Relaxed crystal structures

PbTiS2 (R-3m), relaxed in r2SCAN:
{"group": "R-3m", "cell": {"a": 3.46, "c": 26.095}, "sites": [["Pb", "3a", 0, 0, 0], ["Ti", "3b", 0, 0, 0.5], ["S", "6c", 0, 0, 0.1124]]}

Ti3S (Cmcm), relaxed in r2SCAN:
{"group": "Cmcm", "cell": {"a": 3.35, "b": 9.358, "c": 7.711}, "sites": [["Ti", "4c", 0, 0.055, 0.25], ["Ti", "8f", 0, 0.3607, 0.045], ["S", "4c", 0, 0.7658, 0.25]]}

LiTi2S4 (C2/m), relaxed in r2SCAN:
{"group": "C2/m", "cell": {"a": 13.732, "b": 3.428, "c": 5.932, "beta": 114.96}, "sites": [["Li", "2a", 0, 0, 0], ["Ti", "4i", 0.2537, 0, 0.2599], ["S", "4i", 0.133, 0, 0.4664], ["S", "4i", 0.3639, 0, 0.0258]]}

ZrTi2S (Cmcm), relaxed in r2SCAN:
{"group": "Cmcm", "cell": {"a": 3.495, "b": 9.691, "c": 7.77}, "sites": [["Zr", "4c", 0, 0.049, 0.25], ["Ti", "8f", 0, 0.3546, 0.0483], ["S", "4c", 0, 0.7641, 0.25]]}

TiSnS2 (R-3m), relaxed in r2SCAN:
{"group": "R-3m", "cell": {"a": 3.402, "c": 25.493}, "sites": [["Ti", "3a", 0, 0, 0], ["Sn", "3b", 0, 0, 0.5], ["S", "6c", 0, 0, 0.3897]]}
